Relaxed crystal structures

Tl3PaF8 (Pm-3m), relaxed in PBE0:
{"group": "Pm-3m", "cell": {"a": 6.22}, "sites": [["Tl", "3c", 0, 0.5, 0.5], ["Pa", "1a", 0, 0, 0], ["F", "8g", 0.205, 0.205, 0.205]]}

LiTl11Pa4F32 (Imm2), relaxed in PBE0:
{"group": "Imm2", "cell": {"a": 12.507, "b": 12.271, "c": 12.477}, "sites": [["Li", "2a", 0, 0, 0.1227], ["Tl", "2a", 0, 0, 0.5052], ["Tl", "2b", 0, 0.5, -0.0023], ["Tl", "2b", 0, 0.5, 0.4964], ["Tl", "8e", 0.2442, 0.2354, -0.0011], ["Tl", "4c", 0.2584, 0, 0.2598], ["Tl", "4c", 0.2407, 0, 0.7468], ["Pa", "4d", 0, 0.243, 0.251], ["Pa", "4d", 0, 0.249, 0.7511], ["F", "8e", 0.097, 0.1212, 0.153], ["F", "8e", 0.103, 0.3331, 0.1416], ["F", "8e", 0.103, 0.1478, 0.3565], ["F", "8e", 0.1012, 0.3541, 0.3452], ["F", "8e", 0.1022, 0.1489, 0.6443], ["F", "8e", 0.102, 0.3563, 0.6525], ["F", "8e", 0.1033, 0.1452, 0.8475], ["F", "8e", 0.1014, 0.3517, 0.8584]]}

Tl3PaF8 (I4/mcm), relaxed in PBE0:
{"group": "I4/mcm", "cell": {"a": 8.822, "c": 12.156}, "sites": [["Pa", "4a", 0, 0, 0.25], ["Tl", "4b", 0, 0.5, 0.25], ["Tl", "8h", 0.2825, 0.7825, 0], ["F", "32m", 0.2018, 0.0453, 0.1479]]}

Tl11CuPa4F32 (Pm), relaxed in PBE0:
{"group": "Pm", "cell": {"a": 8.811, "b": 12.363, "c": 8.822, "beta": 87.47}, "sites": [["Cu", "1a", 0.2062, 0, 0.0856], ["Tl", "1a", 0.3013, 0, 0.7541], ["Tl", "1a", 0.6817, 0, 0.22], ["Tl", "1a", 0.7593, 0, 0.7272], ["Tl", "1b", 0.7949, 0.5, 0.2958], ["Tl", "1b", 0.22, 0.5, 0.7165], ["Tl", "1b", 0.7403, 0.5, 0.7567], ["Tl", "1b", 0.2799, 0.5, 0.2512], ["Tl", "2c", 0.0185, 0.2209, 0.4772], ["Tl", "2c", 0.4987, 0.2701, -0.0013], ["Pa", "2c", -0.0103, 0.2507, -0.0003], ["Pa", "2c", 0.5046, 0.2536, 0.5002], ["F", "2c", 0.2076, 0.1489, 0.0723], ["F", "2c", 0.9305, 0.14, 0.1833], ["F", "2c", 0.7781, 0.1691, 0.9443], ["F", "2c", 0.0522, 0.135, 0.8244], ["F", "2c", 0.1939, 0.3466, 0.9549], ["F", "2c", 0.0382, 0.3362, 0.2133], ["F", "2c", 0.807, 0.3672, 0.0459], ["F", "2c", 0.9604, 0.339, 0.7885], ["F", "2c", 0.6793, 0.1265, 0.4707], ["F", "2c", 0.5255, 0.1671, 0.7205], ["F", "2c", 0.3169, 0.1389, 0.5291], ["F", "2c", 0.483, 0.1792, 0.2795], ["F", "2c", 0.7265, 0.3294, 0.5288], ["F", "2c", 0.4733, 0.3721, 0.6851], ["F", "2c", 0.2829, 0.3419, 0.4726], ["F", "2c", 0.5381, 0.3796, 0.3251]]}

LiTl11Pa4F32 (Pm), relaxed in PBE0:
{"group": "Pm", "cell": {"a": 8.824, "b": 12.093, "c": 8.837, "beta": 90.84}, "sites": [["Li", "1a", 0, 0, 0], ["Tl", "1a", 0.0722, 0, 0.5891], ["Tl", "1a", 0.5488, 0, 0.6716], ["Tl", "1a", 0.6066, 0, 0.1738], ["Tl", "1b", 0.0649, 0.5, 0.1718], ["Tl", "1b", 0.1316, 0.5, 0.6623], ["Tl", "1b", 0.5745, 0.5, 0.1134], ["Tl", "1b", 0.6374, 0.5, 0.6036], ["Tl", "2c", 0.3389, 0.2465, 0.8967], ["Tl", "2c", 0.852, 0.2374, 0.3828], ["Pa", "2c", 0.3457, 0.2575, 0.3856], ["Pa", "2c", 0.8454, 0.2383, 0.8867], ["F", "2c", 0.0468, 0.1209, 0.8573], ["F", "2c", 0.0491, 0.3341, 0.9369], ["F", "2c", 0.1385, 0.3606, 0.4255], ["F", "2c", 0.1518, 0.157, 0.3318], ["F", "2c", 0.2906, 0.1609, 0.5906], ["F", "2c", 0.3079, 0.369, 0.1889], ["F", "2c", 0.3898, 0.3648, 0.583], ["F", "2c", 0.3987, 0.1649, 0.1791], ["F", "2c", 0.5366, 0.146, 0.4376], ["F", "2c", 0.558, 0.3517, 0.347], ["F", "2c", 0.6339, 0.1477, 0.9252], ["F", "2c", 0.66, 0.3537, 0.8437], ["F", "2c", 0.802, 0.1326, 0.69], ["F", "2c", 0.8068, 0.3292, 0.0971], ["F", "2c", 0.882, 0.1187, 0.0785], ["F", "2c", 0.9004, 0.3336, 0.6841]]}

Tl11AuPa4F32 (P1), relaxed in PBE0:
{"group": "P1", "cell": {"a": 8.732, "b": 12.91, "c": 8.647, "alpha": 89.2, "beta": 88.18, "gamma": 93.57}, "sites": [["Au", "1a", 0.1509, 0.0222, 0.1309], ["Tl", "1a", 0.2752, 0.0009, 0.7711], ["Tl", "1a", 0.6503, 1.0097, 0.2404], ["Tl", "1a", 0.7549, -0.0085, 0.7402], ["Tl", "1a", 0.7809, 0.5, 0.2812], ["Tl", "1a", 0.2327, 0.4986, 0.7157], ["Tl", "1a", 0.7593, 0.5028, 0.7256], ["Tl", "1a", 0.2648, 0.497, 0.2685], ["Tl", "1a", -0.0034, 0.2163, 0.4825], ["Tl", "1a", 0.0436, 0.7929, 0.4823], ["Tl", "1a", 0.4892, 0.2866, -0.0034], ["Tl", "1a", 0.5257, 0.7111, 0.0082], ["Pa", "1a", 0.9736, 0.2654, 0.9959], ["Pa", "1a", 1.023, 0.7357, 0.9823], ["Pa", "1a", 0.4873, 0.2505, 0.5], ["Pa", "1a", 0.5273, 0.7471, 0.5102], ["F", "1a", 0.1897, 0.176, 0.0996], ["F", "1a", 0.8937, 0.1589, 0.1815], ["F", "1a", 0.7619, 0.1879, 0.9241], ["F", "1a", 0.0469, 0.1503, 0.8364], ["F", "1a", 0.1882, 0.3587, 0.9606], ["F", "1a", 0.0181, 0.3465, 0.2172], ["F", "1a", 0.8, 0.3787, 0.0269], ["F", "1a", 0.963, 0.3439, 0.7718], ["F", "1a", 0.256, 0.7969, -0.0623], ["F", "1a", 1.095, 0.871, 0.1624], ["F", "1a", 0.8173, 0.8115, 1.0429], ["F", "1a", 0.008, 0.8682, 0.8175], ["F", "1a", 0.1686, 0.6034, 0.9899], ["F", "1a", 0.0149, 0.6786, 0.2205], ["F", "1a", 0.8329, 0.6154, -0.0133], ["F", "1a", 1.0173, 0.671, 0.7517], ["F", "1a", 0.6401, 0.1175, 0.5045], ["F", "1a", 0.4706, 0.182, 0.7341], ["F", "1a", 0.3031, 0.1297, 0.5031], ["F", "1a", 0.4983, 0.1849, 0.2693], ["F", "1a", 0.7232, 0.3161, 0.4964], ["F", "1a", 0.4941, 0.3782, 0.6694], ["F", "1a", 0.2651, 0.3262, 0.4916], ["F", "1a", 0.5074, 0.3808, 0.323], ["F", "1a", 0.7007, 0.8818, 0.4751], ["F", "1a", 0.5831, 0.814, 0.742], ["F", "1a", 0.3686, 0.8656, 0.557], ["F", "1a", 0.496, 0.8138, 0.2824], ["F", "1a", 0.7531, 0.6851, 0.5219], ["F", "1a", 0.497, 0.6223, 0.6887], ["F", "1a", 0.2927, 0.674, 0.4887], ["F", "1a", 0.5403, 0.6204, 0.3402]]}

NaTl11Pa4F32 (Amm2), relaxed in PBE0:
{"group": "Amm2", "cell": {"a": 12.071, "b": 12.082, "c": 12.741}, "sites": [["Na", "2a", 0, 0, 0], ["Tl", "2a", 0, 0, 0.4601], ["Tl", "2b", 0.5, 0, 0.5477], ["Tl", "2b", 0.5, 0, 0.964], ["Tl", "4c", 0.2283, 0, 0.7562], ["Tl", "4c", 0.2632, 0, 0.2525], ["Tl", "4d", 0, 0.2321, 0.7507], ["Tl", "4e", 0.5, 0.2333, 0.2598], ["Pa", "8f", 0.2457, 0.2444, 0.0077], ["F", "8f", 0.129, 0.1262, 0.9371], ["F", "8f", 0.1294, 0.1376, 0.5771], ["F", "8f", 0.1537, 0.1543, 0.1334], ["F", "8f", 0.1603, 0.1682, 0.379], ["F", "8f", 0.3326, 0.1668, 0.6365], ["F", "8f", 0.3354, 0.1557, 0.8807], ["F", "8f", 0.3622, 0.1292, 0.0813], ["F", "8f", 0.3649, 0.14, 0.4384]]}

Tl11CuPa4F32 (Cm), relaxed in PBE0:
{"group": "Cm", "cell": {"a": 12.677, "b": 12.314, "c": 12.243, "beta": 90.2}, "sites": [["Cu", "2a", 0.0987, 0, 0.0588], ["Tl", "2a", 0.2159, 0, 0.2726], ["Tl", "2a", 0.2935, 0, 0.7407], ["Tl", "2a", 0.5, 0, 0.022], ["Tl", "2a", 0.7142, 0, 0.7489], ["Tl", "2a", 0.7839, 0, 0.2475], ["Tl", "2a", -0.0029, 0, 0.5132], ["Tl", "2a", 0.5079, 0, 0.4956], ["Tl", "4b", -0.0029, 0.2644, 0.248], ["Tl", "4b", 0.0033, 0.2235, 0.7646], ["Pa", "4b", 0.253, 0.2508, 0.9961], ["Pa", "4b", 0.2523, 0.2528, 0.5009], ["F", "4b", 0.1073, 0.1495, 0.0664], ["F", "4b", 0.3087, 0.1359, 0.1185], ["F", "4b", 0.385, 0.1591, 0.9222], ["F", "4b", 0.1874, 0.1424, 0.8728], ["F", "4b", 0.1722, 0.3468, 0.1218], ["F", "4b", 0.3715, 0.3386, 0.0846], ["F", "4b", 0.3231, 0.3562, 0.8749], ["F", "4b", 0.1247, 0.3441, 0.9158], ["F", "4b", 0.1794, 0.1283, 0.6039], ["F", "4b", 0.3772, 0.1731, 0.5962], ["F", "4b", 0.3306, 0.1324, 0.3931], ["F", "4b", 0.1291, 0.1689, 0.4021], ["F", "4b", 0.1286, 0.3316, 0.5986], ["F", "4b", 0.3275, 0.3756, 0.6047], ["F", "4b", 0.3744, 0.3377, 0.4016], ["F", "4b", 0.1735, 0.3731, 0.3955]]}

Tl11CuPa4F32 (Cm), relaxed in PBE0:
{"group": "Im", "cell": {"a": 12.431, "b": 12.439, "c": 12.668, "beta": 90.43}, "sites": [["Cu", "2a", 0.0514, 0, 0.1025], ["Tl", "2a", 0.2686, 0, 0.229], ["Tl", "2a", 0.7428, 0, 0.2846], ["Tl", "2a", 0.0031, 0, 0.5071], ["Tl", "2a", 0.7726, 0, 0.7712], ["Tl", "2a", 0.2468, 0, 0.718], ["Tl", "2a", 0.4988, 0, 0.001], ["Tl", "2a", 0.5008, 0, 0.4911], ["Tl", "4b", 0.2379, 0.2326, -0.0062], ["Tl", "4b", 0.7627, 0.2332, 0.0087], ["Pa", "4b", 0.9947, 0.2542, 0.2548], ["Pa", "4b", 0.0044, 0.2509, 0.7466], ["F", "4b", 0.0575, 0.1474, 0.1072], ["F", "4b", 0.1113, 0.1385, 0.3091], ["F", "4b", 0.9184, 0.1708, 0.3864], ["F", "4b", 0.8689, 0.15, 0.1898], ["F", "4b", 0.1185, 0.3412, 0.172], ["F", "4b", 0.0865, 0.342, 0.3747], ["F", "4b", 0.8841, 0.3692, 0.3268], ["F", "4b", 0.913, 0.3451, 0.1262], ["F", "4b", 0.0994, 0.1709, 0.6216], ["F", "4b", 0.1179, 0.1414, 0.8209], ["F", "4b", 0.9119, 0.1633, 0.8623], ["F", "4b", 0.9016, 0.131, 0.6641], ["F", "4b", 0.1073, 0.3721, 0.6705], ["F", "4b", 0.0987, 0.3396, 0.8711], ["F", "4b", 0.8984, 0.3683, 0.8303], ["F", "4b", 0.9047, 0.3378, 0.6303]]}

Tl11CuPa4F32 (C2), relaxed in PBE0:
{"group": "C2", "cell": {"a": 12.165, "b": 12.176, "c": 12.781, "beta": 94.04}, "sites": [["Tl", "2a", 0, 0, 0], ["Tl", "2a", 0, 0.4651, 0], ["Tl", "2b", 0, 0.9661, 0.5], ["Tl", "4c", 0.0172, 0.7318, 0.2061], ["Tl", "4c", 0.0252, 0.2358, 0.2992], ["Tl", "4c", 0.2089, 0.6986, 0.4891], ["Tl", "4c", 0.2252, 0.2307, 1.0013], ["Cu", "2b", 0, 0.4313, 0.5], ["Pa", "4c", 0.23, 0.9814, 0.7566], ["Pa", "4c", 0.2309, 0.4869, 0.7483], ["F", "4c", 0.0787, 0.8969, 0.6957], ["F", "4c", 0.1171, 0.3688, 0.8068], ["F", "4c", 0.1143, 0.0954, 0.8245], ["F", "4c", 0.1132, 0.4255, 0.6033], ["F", "4c", 0.1385, 0.5728, 0.3134], ["F", "4c", 0.1324, 0.622, 0.6832], ["F", "4c", 0.14, 0.3715, 0.1745], ["F", "4c", 0.1514, 0.1071, 0.1831], ["F", "4c", 0.1509, 0.567, 0.8789], ["F", "4c", 0.1607, 0.8875, 0.8861], ["F", "4c", 0.1544, 0.0854, 0.6254], ["F", "4c", 0.1711, 0.9041, 0.1245], ["F", "4c", 0.1756, 0.0503, 0.3798], ["F", "4c", 0.1779, 0.5764, 0.1167], ["F", "4c", 0.1908, 0.8458, 0.3187], ["F", "4c", 0.2238, 0.3745, 0.3672]]}

LiTl11Pa4F32 (Amm2), relaxed in PBE0:
{"group": "Amm2", "cell": {"a": 11.901, "b": 11.996, "c": 12.861}, "sites": [["Li", "2a", 0, 0, 0], ["Tl", "2a", 0, 0, 0.4801], ["Tl", "2b", 0.5, 0, 0.5699], ["Tl", "2b", 0.5, 0, 0.9873], ["Tl", "4c", 0.2273, 0, 0.7771], ["Tl", "4c", 0.2586, 0, 0.2809], ["Tl", "4d", 0, 0.2218, 0.7792], ["Tl", "4e", 0.5, 0.235, 0.2815], ["Pa", "8f", 0.2423, 0.2416, 0.0365], ["F", "8f", 0.1197, 0.1172, 0.9797], ["F", "8f", 0.1296, 0.1328, 0.6007], ["F", "8f", 0.1527, 0.1786, 0.4066], ["F", "8f", 0.1573, 0.1635, 0.1714], ["F", "8f", 0.3272, 0.1509, 0.9088], ["F", "8f", 0.3352, 0.1655, 0.6625], ["F", "8f", 0.3604, 0.1423, 0.4643], ["F", "8f", 0.3637, 0.1278, 0.1078]]}

LiTl11Pa4F32 (Cm), relaxed in PBE0:
{"group": "Cm", "cell": {"a": 12.388, "b": 12.107, "c": 12.557, "beta": 90.16}, "sites": [["Li", "2a", 0.1149, 0, 0.9804], ["Tl", "2a", 0.2285, 0, 0.2573], ["Tl", "2a", 0.2823, 0, 0.7411], ["Tl", "2a", 0.5028, 0, 0.0336], ["Tl", "2a", 0.7207, 0, 0.7482], ["Tl", "2a", 0.7751, 0, 0.2441], ["Tl", "2a", 0.0029, 0, 0.5369], ["Tl", "2a", 0.5, 0, 0.4608], ["Tl", "4b", 0, 0.2349, 0.2466], ["Tl", "4b", -0.0027, 0.2454, 0.7547], ["Pa", "4b", 0.2503, 0.2383, -0.001], ["Pa", "4b", 0.2515, 0.2578, 0.4985], ["F", "4b", 0.1374, 0.1181, 0.0792], ["F", "4b", 0.3405, 0.1455, 0.123], ["F", "4b", 0.3691, 0.1308, 0.9199], ["F", "4b", 0.1613, 0.1205, 0.8854], ["F", "4b", 0.1669, 0.329, 0.126], ["F", "4b", 0.3651, 0.35, 0.0651], ["F", "4b", 0.3179, 0.3291, 0.8648], ["F", "4b", 0.1206, 0.334, 0.9256], ["F", "4b", 0.174, 0.1617, 0.6267], ["F", "4b", 0.3745, 0.1523, 0.5722], ["F", "4b", 0.3332, 0.1636, 0.3717], ["F", "4b", 0.1319, 0.1467, 0.426], ["F", "4b", 0.1312, 0.3653, 0.5741], ["F", "4b", 0.3339, 0.3574, 0.6233], ["F", "4b", 0.3693, 0.3684, 0.4212], ["F", "4b", 0.1663, 0.3518, 0.3718]]}

LiTl11Pa4F32 (P1), relaxed in PBE0:
{"group": "P1", "cell": {"a": 9.685, "b": 9.702, "c": 9.945, "alpha": 87.64, "beta": 88.56, "gamma": 88.26}, "sites": [["Li", "1a", 0.0002, 0.0002, 0.0006], ["Tl", "1a", 0.1317, 0.6303, 0.6613], ["Tl", "1a", 0.1346, 0.6162, 0.1533], ["Tl", "1a", 0.1502, 0.0622, 0.5987], ["Tl", "1a", 0.1796, 0.1361, 0.2271], ["Tl", "1a", 0.375, 0.3326, 0.8892], ["Tl", "1a", 0.4136, 0.8395, 0.3812], ["Tl", "1a", 0.6318, 0.6296, 0.6815], ["Tl", "1a", 0.6546, 0.1422, 0.1506], ["Tl", "1a", 0.6671, 0.6242, 0.0945], ["Tl", "1a", 0.6793, 0.0708, 0.6825], ["Tl", "1a", 0.8481, 0.3836, 0.439], ["Pa", "1a", 0.3324, 0.8894, 0.9148], ["Pa", "1a", 0.4186, 0.4022, 0.4195], ["Pa", "1a", 0.8476, 0.8602, 0.3804], ["Pa", "1a", 0.9183, 0.3255, 0.8941], ["F", "1a", 0.0683, 0.8461, 0.376], ["F", "1a", 0.0888, 0.1847, 0.9818], ["F", "1a", 0.1205, 0.4053, 0.8316], ["F", "1a", 0.1229, 0.936, 0.8336], ["F", "1a", 0.1647, 0.8995, 0.0748], ["F", "1a", 0.2147, 0.3268, 0.4707], ["F", "1a", 0.2599, 0.6799, 0.9056], ["F", "1a", 0.2829, 0.5865, 0.3872], ["F", "1a", 0.3311, 0.3814, 0.2192], ["F", "1a", 0.3508, 0.8276, 0.704], ["F", "1a", 0.3569, 0.084, 0.7905], ["F", "1a", 0.3747, 0.4573, 0.6305], ["F", "1a", 0.3837, 0.0558, 0.0484], ["F", "1a", 0.4101, 0.7718, 0.0924], ["F", "1a", 0.4374, 0.1823, 0.4006], ["F", "1a", 0.5394, 0.5958, 0.4369], ["F", "1a", 0.5509, 0.8669, 0.8774], ["F", "1a", 0.5949, 0.3994, 0.2736], ["F", "1a", 0.6007, 0.3359, 0.5425], ["F", "1a", 0.6554, 0.8629, 0.5153], ["F", "1a", 0.6616, 0.8576, 0.2565], ["F", "1a", 0.6957, 0.3435, 0.9065], ["F", "1a", 0.7977, 0.0805, 0.3931], ["F", "1a", 0.8426, 0.1076, 0.9327], ["F", "1a", 0.8515, 0.667, 0.5015], ["F", "1a", 0.8615, 0.4553, 0.7161], ["F", "1a", 0.8763, 0.6853, 0.2452], ["F", "1a", 0.8876, 0.313, 0.1114], ["F", "1a", 0.9097, 0.9645, 0.1849], ["F", "1a", 0.9123, 0.9225, 0.5784], ["F", "1a", 0.9142, 0.5345, 0.9615], ["F", "1a", 0.9534, 0.2079, 0.7124]]}
